Relaxed crystal structures

Mg2WO5 (Cmcm), relaxed in r2SCANh:
{"group": "Cmcm", "cell": {"a": 3.793, "b": 10.037, "c": 9.981}, "sites": [["Mg", "8f", 0, 0.1426, 0.0576], ["W", "4c", 0, 0.8226, 0.25], ["O", "4c", 0, 0.2838, 0.25], ["O", "8f", 0, 0.0447, 0.6243], ["O", "8f", 0, 0.2993, 0.595]]}

Mg15HgW8O40 (Cm), relaxed in r2SCANh:
{"group": "Cm", "cell": {"a": 20.135, "b": 7.569, "c": 14.242, "beta": 134.36}, "sites": [["Mg", "2a", 0, 0, 0], ["Mg", "2a", 0.0821, 0, 0.2813], ["Mg", "2a", 0.1927, 0, 0.9938], ["Mg", "2a", 0.3859, 0, 0.2752], ["Mg", "2a", 0.5023, 0, 0.9996], ["Mg", "2a", 0.5844, 0, 0.2827], ["Mg", "2a", 0.6823, 0, 0.9932], ["Mg", "4b", 0.1426, 0.2477, 0.7799], ["Mg", "4b", 0.2521, 0.2495, 0.4963], ["Mg", "4b", 0.3411, 0.2467, 0.7852], ["Mg", "4b", 0.4436, 0.2508, 0.4945], ["Hg", "2a", 0.8976, 0, 0.2675], ["W", "2a", 0.2518, 0, 0.3119], ["W", "2a", 0.3303, 0, 0.9618], ["W", "2a", 0.7525, 0, 0.3141], ["W", "2a", 0.8233, 0, 0.947], ["W", "4b", 0.0055, 0.2499, 0.8116], ["W", "4b", 0.09, 0.2506, 0.4752], ["O", "2a", 0.0226, 0, 0.8426], ["O", "2a", 0.0748, 0, 0.4377], ["O", "2a", 0.1238, 0, 0.1838], ["O", "2a", 0.1937, 0, 0.8421], ["O", "2a", 0.2385, 0, 0.4366], ["O", "2a", 0.2479, 0, 0.1786], ["O", "2a", 0.3303, 0, 0.0912], ["O", "2a", 0.3522, 0, 0.8453], ["O", "2a", 0.3883, 0, 0.4315], ["O", "2a", 0.4568, 0, 0.0957], ["O", "2a", 0.5284, 0, 0.8574], ["O", "2a", 0.5803, 0, 0.4526], ["O", "2a", 0.6237, 0, 0.1866], ["O", "2a", 0.6892, 0, 0.8168], ["O", "2a", 0.7382, 0, 0.4383], ["O", "2a", 0.7413, 0, 0.1765], ["O", "2a", 0.8083, 0, 0.0606], ["O", "2a", 0.85, 0, 0.8392], ["O", "2a", 0.8883, 0, 0.4404], ["O", "2a", 0.9507, 0, 0.0921], ["O", "4b", 0.003, 0.2596, 0.681], ["O", "4b", 0.0841, 0.2315, 0.5968], ["O", "4b", 0.096, 0.2513, 0.3429], ["O", "4b", 0.1427, 0.2494, 0.9312], ["O", "4b", 0.2156, 0.2489, 0.6024], ["O", "4b", 0.2691, 0.249, 0.3484], ["O", "4b", 0.3109, 0.2476, 0.9187], ["O", "4b", 0.3788, 0.2451, 0.6826], ["O", "4b", 0.4501, 0.2322, 0.3496], ["O", "4b", 0.4917, 0.2529, 0.9366]]}

Mg16W7TeO40 (Fmm2), relaxed in r2SCANh:
{"group": "Fmm2", "cell": {"a": 7.6, "b": 19.933, "c": 20.099}, "sites": [["Mg", "8c", 0, 0.0945, 0], ["Mg", "8c", 0, 0.0969, 0.4984], ["Mg", "8c", 0, 0.1541, 0.6414], ["Mg", "8c", 0, 0.1555, 0.1405], ["Mg", "16e", 0.2472, 0.0953, 0.749], ["Mg", "16e", 0.2498, 0.1538, 0.8915], ["W", "4a", 0, 0, 0.6572], ["W", "8b", 0.25, 0.25, 0.2316], ["W", "8c", 0, 0.2498, 0.9806], ["W", "8d", 0.2495, 0, 0.9092], ["Te", "4a", 0, 0, 0.1595], ["O", "4a", 0, 0, 0.4267], ["O", "4a", 0, 0, 0.9305], ["O", "8b", 0.25, 0.25, 0.4613], ["O", "8c", 0, 0.063, 0.5916], ["O", "8c", 0, 0.066, 0.0946], ["O", "8c", 0, 0.0738, 0.2219], ["O", "8c", 0, 0.0778, 0.7187], ["O", "8c", 0, 0.1721, 0.4204], ["O", "8c", 0, 0.1726, 0.9199], ["O", "8c", 0, 0.1869, 0.0468], ["O", "8c", 0, 0.1877, 0.5476], ["O", "8c", 0, 0.2493, 0.712], ["O", "8d", 0.2481, 0, 0.6788], ["O", "16e", 0.2456, 0.0628, 0.8428], ["O", "16e", 0.2472, 0.187, 0.2978], ["O", "16e", 0.2493, 0.0776, 0.4698], ["O", "16e", 0.249, 0.1725, 0.1709]]}

PbMg15W8O40 (Cm), relaxed in r2SCANh:
{"group": "Cm", "cell": {"a": 20.146, "b": 7.567, "c": 14.26, "beta": 133.99}, "sites": [["Pb", "2a", 0, 0, 0], ["Mg", "2a", 0.1028, 0, 0.7411], ["Mg", "2a", 0.185, 0, 0.0221], ["Mg", "2a", 0.2968, 0, 0.7316], ["Mg", "2a", 0.4873, 0, 0.0121], ["Mg", "2a", 0.6067, 0, 0.738], ["Mg", "2a", 0.6881, 0, 0.0202], ["Mg", "2a", 0.7793, 0, 0.7318], ["Mg", "4b", 0.0499, 0.2527, 0.2359], ["Mg", "4b", 0.2475, 0.2479, 0.5182], ["Mg", "4b", 0.3555, 0.2482, 0.2365], ["Mg", "4b", 0.4456, 0.246, 0.5242], ["W", "2a", 0.354, 0, 0.0495], ["W", "2a", 0.4356, 0, 0.7019], ["W", "2a", 0.8566, 0, 0.0541], ["W", "2a", 0.9241, 0, 0.6802], ["W", "4b", 0.1087, 0.2494, 0.5486], ["W", "4b", 0.1966, 0.2508, 0.2193], ["O", "2a", 0.051, 0, 0.8309], ["O", "2a", 0.1247, 0, 0.5733], ["O", "2a", 0.1737, 0, 0.1677], ["O", "2a", 0.2264, 0, 0.9238], ["O", "2a", 0.3, 0, 0.584], ["O", "2a", 0.342, 0, 0.1748], ["O", "2a", 0.3505, 0, 0.9162], ["O", "2a", 0.4346, 0, 0.8306], ["O", "2a", 0.4601, 0, 0.5884], ["O", "2a", 0.4892, 0, 0.1692], ["O", "2a", 0.5616, 0, 0.8356], ["O", "2a", 0.6319, 0, 0.5983], ["O", "2a", 0.7023, 0, 0.2188], ["O", "2a", 0.7287, 0, 0.9253], ["O", "2a", 0.7925, 0, 0.5371], ["O", "2a", 0.8442, 0, 0.1786], ["O", "2a", 0.8482, 0, 0.9174], ["O", "2a", 0.8968, 0, 0.7781], ["O", "2a", 0.9559, 0, 0.5778], ["O", "2a", 0.9921, 0, 0.1745], ["O", "4b", 0.0611, 0.2849, 0.0967], ["O", "4b", 0.0969, 0.244, 0.6752], ["O", "4b", 0.1083, 0.2688, 0.4202], ["O", "4b", 0.1881, 0.2134, 0.3365], ["O", "4b", 0.2016, 0.2553, 0.0853], ["O", "4b", 0.2454, 0.2495, 0.6678], ["O", "4b", 0.3219, 0.2339, 0.3444], ["O", "4b", 0.3711, 0.2495, 0.0841], ["O", "4b", 0.4161, 0.2463, 0.658], ["O", "4b", 0.4833, 0.2462, 0.4206]]}

Mg16W7MoO40 (Fmm2), relaxed in r2SCANh:
{"group": "Fmm2", "cell": {"a": 7.59, "b": 19.939, "c": 20.062}, "sites": [["Mg", "8c", 0, 0.0962, 0], ["Mg", "8c", 0, 0.0959, 0.4994], ["Mg", "8c", 0, 0.1539, 0.1426], ["Mg", "8c", 0, 0.1538, 0.6425], ["Mg", "16e", 0.25, 0.0957, 0.2495], ["Mg", "16e", 0.2498, 0.154, 0.8922], ["W", "4a", 0, 0, 0.1602], ["W", "8b", 0.25, 0.25, 0.2321], ["W", "8c", 0, 0.2498, 0.4823], ["W", "8d", 0.2498, 0, 0.9099], ["Mo", "4a", 0, 0, 0.6602], ["O", "4a", 0, 0, 0.4294], ["O", "4a", 0, 0, 0.9293], ["O", "8b", 0.25, 0.25, 0.463], ["O", "8c", 0, 0.0619, 0.5937], ["O", "8c", 0, 0.0628, 0.0936], ["O", "8c", 0, 0.078, 0.2208], ["O", "8c", 0, 0.0779, 0.7203], ["O", "8c", 0, 0.1724, 0.4212], ["O", "8c", 0, 0.1726, 0.9215], ["O", "8c", 0, 0.1875, 0.0489], ["O", "8c", 0, 0.1866, 0.5486], ["O", "8c", 0, 0.2498, 0.2127], ["O", "8d", 0.2492, 0, 0.1805], ["O", "16e", 0.2494, 0.1871, 0.7985], ["O", "16e", 0.2497, 0.0628, 0.8435], ["O", "16e", 0.2499, 0.0776, 0.9709], ["O", "16e", 0.2497, 0.1725, 0.6711]]}

Mg15ZnW8O40 (Cm), relaxed in r2SCANh:
{"group": "Cm", "cell": {"a": 20, "b": 7.568, "c": 14.185, "beta": 134.81}, "sites": [["Mg", "2a", 0, 0, 0], ["Mg", "2a", 0.0832, 0, 0.2834], ["Mg", "2a", 0.1895, 0, 0.9967], ["Mg", "2a", 0.3905, 0, 0.2829], ["Mg", "2a", 0.4988, 0, 0.9976], ["Mg", "2a", 0.5843, 0, 0.2828], ["Mg", "2a", 0.8932, 0, 0.2837], ["Mg", "4b", 0.1417, 0.2512, 0.7838], ["Mg", "4b", 0.2482, 0.2502, 0.4981], ["Mg", "4b", 0.334, 0.2501, 0.7838], ["Mg", "4b", 0.4417, 0.2502, 0.4984], ["Zn", "2a", 0.695, 0, 0.0067], ["W", "2a", 0.2552, 0, 0.3187], ["W", "2a", 0.3286, 0, 0.9651], ["W", "2a", 0.7559, 0, 0.3202], ["W", "2a", 0.8278, 0, 0.9619], ["W", "4b", 0.0034, 0.25, 0.8158], ["W", "4b", 0.0782, 0.2498, 0.4644], ["O", "2a", 0.0311, 0, 0.8613], ["O", "2a", 0.0569, 0, 0.4219], ["O", "2a", 0.1265, 0, 0.1872], ["O", "2a", 0.1897, 0, 0.8442], ["O", "2a", 0.2394, 0, 0.4415], ["O", "2a", 0.2508, 0, 0.1851], ["O", "2a", 0.3313, 0, 0.0967], ["O", "2a", 0.3455, 0, 0.8428], ["O", "2a", 0.3934, 0, 0.4395], ["O", "2a", 0.4575, 0, 0.0969], ["O", "2a", 0.5121, 0, 0.8432], ["O", "2a", 0.5604, 0, 0.4288], ["O", "2a", 0.627, 0, 0.185], ["O", "2a", 0.6913, 0, 0.8339], ["O", "2a", 0.7376, 0, 0.4391], ["O", "2a", 0.7555, 0, 0.1906], ["O", "2a", 0.8316, 0, 0.095], ["O", "2a", 0.8461, 0, 0.8425], ["O", "2a", 0.8938, 0, 0.4418], ["O", "2a", 0.9574, 0, 0.096], ["O", "4b", 0.0016, 0.2503, 0.6851], ["O", "4b", 0.0814, 0.2462, 0.5963], ["O", "4b", 0.0948, 0.2509, 0.3425], ["O", "4b", 0.1432, 0.26, 0.9394], ["O", "4b", 0.2071, 0.2463, 0.5967], ["O", "4b", 0.2748, 0.2497, 0.3581], ["O", "4b", 0.3098, 0.2488, 0.9256], ["O", "4b", 0.3752, 0.2623, 0.6847], ["O", "4b", 0.4398, 0.2491, 0.3423], ["O", "4b", 0.4895, 0.2513, 0.9401]]}

Mg15BeW8O40 (Cm), relaxed in r2SCANh:
{"group": "Cm", "cell": {"a": 19.945, "b": 7.535, "c": 14.093, "beta": 134.79}, "sites": [["Mg", "2a", 0, 0, 0], ["Mg", "2a", 0.0856, 0, 0.2855], ["Mg", "2a", 0.1967, 0, 0.0032], ["Mg", "2a", 0.3971, 0, 0.2921], ["Mg", "2a", 0.5077, 0, 0.0127], ["Mg", "2a", 0.6897, 0, 0.9994], ["Mg", "2a", 0.8863, 0, 0.28], ["Mg", "4b", 0.1433, 0.247, 0.7841], ["Mg", "4b", 0.2519, 0.2523, 0.5018], ["Mg", "4b", 0.3368, 0.2466, 0.7869], ["Mg", "4b", 0.4452, 0.2523, 0.5012], ["Be", "2a", 0.572, 0, 0.2623], ["W", "2a", 0.2559, 0, 0.3192], ["W", "2a", 0.3336, 0, 0.9724], ["W", "2a", 0.759, 0, 0.3301], ["W", "2a", 0.8295, 0, 0.9665], ["W", "4b", 0.0078, 0.251, 0.8213], ["W", "4b", 0.0802, 0.2516, 0.4642], ["O", "2a", 0.0218, 0, 0.8546], ["O", "2a", 0.066, 0, 0.4111], ["O", "2a", 0.1267, 0, 0.1858], ["O", "2a", 0.1963, 0, 0.8494], ["O", "2a", 0.2316, 0, 0.4359], ["O", "2a", 0.2536, 0, 0.1881], ["O", "2a", 0.3365, 0, 0.1046], ["O", "2a", 0.3522, 0, 0.853], ["O", "2a", 0.3959, 0, 0.4425], ["O", "2a", 0.4643, 0, 0.1098], ["O", "2a", 0.5339, 0, 0.867], ["O", "2a", 0.5594, 0, 0.454], ["O", "2a", 0.6281, 0, 0.2125], ["O", "2a", 0.691, 0, 0.8382], ["O", "2a", 0.7443, 0, 0.1848], ["O", "2a", 0.769, 0, 0.4732], ["O", "2a", 0.8281, 0, 0.0947], ["O", "2a", 0.8477, 0, 0.8448], ["O", "2a", 0.8951, 0, 0.4387], ["O", "2a", 0.9588, 0, 0.1013], ["O", "4b", 0.004, 0.2505, 0.6876], ["O", "4b", 0.0835, 0.2251, 0.597], ["O", "4b", 0.0941, 0.303, 0.341], ["O", "4b", 0.1465, 0.2463, 0.9418], ["O", "4b", 0.2094, 0.2452, 0.5973], ["O", "4b", 0.2763, 0.2468, 0.3617], ["O", "4b", 0.3135, 0.2494, 0.931], ["O", "4b", 0.3794, 0.2345, 0.6905], ["O", "4b", 0.4419, 0.2565, 0.3419], ["O", "4b", 0.4943, 0.248, 0.9473]]}

CaMg15W8O40 (Cm), relaxed in r2SCANh:
{"group": "Cm", "cell": {"a": 20.079, "b": 7.581, "c": 14.237, "beta": 134.45}, "sites": [["Ca", "2a", 0, 0, 0], ["Mg", "2a", 0.1021, 0, 0.7217], ["Mg", "2a", 0.1849, 0, 0.0033], ["Mg", "2a", 0.2944, 0, 0.7165], ["Mg", "2a", 0.4876, 0, 0.9973], ["Mg", "2a", 0.6043, 0, 0.7225], ["Mg", "2a", 0.6883, 0, 0.007], ["Mg", "2a", 0.7872, 0, 0.7147], ["Mg", "4b", 0.0473, 0.2526, 0.2206], ["Mg", "4b", 0.2455, 0.2473, 0.5031], ["Mg", "4b", 0.3541, 0.2492, 0.2201], ["Mg", "4b", 0.4414, 0.247, 0.5068], ["W", "2a", 0.3554, 0, 0.0361], ["W", "2a", 0.4328, 0, 0.6851], ["W", "2a", 0.8561, 0, 0.0367], ["W", "2a", 0.9265, 0, 0.6731], ["W", "4b", 0.1087, 0.2497, 0.5367], ["W", "4b", 0.1895, 0.2506, 0.1943], ["O", "2a", 0.055, 0, 0.8148], ["O", "2a", 0.1275, 0, 0.5711], ["O", "2a", 0.1643, 0, 0.1457], ["O", "2a", 0.2271, 0, 0.907], ["O", "2a", 0.2958, 0, 0.5649], ["O", "2a", 0.3424, 0, 0.1602], ["O", "2a", 0.3513, 0, 0.9025], ["O", "2a", 0.4327, 0, 0.8144], ["O", "2a", 0.4547, 0, 0.5693], ["O", "2a", 0.4922, 0, 0.1574], ["O", "2a", 0.5601, 0, 0.8198], ["O", "2a", 0.6303, 0, 0.5792], ["O", "2a", 0.6898, 0, 0.1798], ["O", "2a", 0.7276, 0, 0.9093], ["O", "2a", 0.791, 0, 0.5436], ["O", "2a", 0.8429, 0, 0.1619], ["O", "2a", 0.8475, 0, 0.9007], ["O", "2a", 0.9169, 0, 0.7911], ["O", "2a", 0.951, 0, 0.5612], ["O", "2a", 0.9936, 0, 0.1593], ["O", "4b", 0.0535, 0.2747, 0.0729], ["O", "4b", 0.0944, 0.2484, 0.6606], ["O", "4b", 0.1061, 0.2564, 0.4056], ["O", "4b", 0.1868, 0.2323, 0.3195], ["O", "4b", 0.1998, 0.2502, 0.0659], ["O", "4b", 0.2462, 0.2499, 0.656], ["O", "4b", 0.3165, 0.2361, 0.3233], ["O", "4b", 0.3736, 0.2499, 0.0717], ["O", "4b", 0.413, 0.2481, 0.6426], ["O", "4b", 0.4815, 0.2488, 0.4065]]}
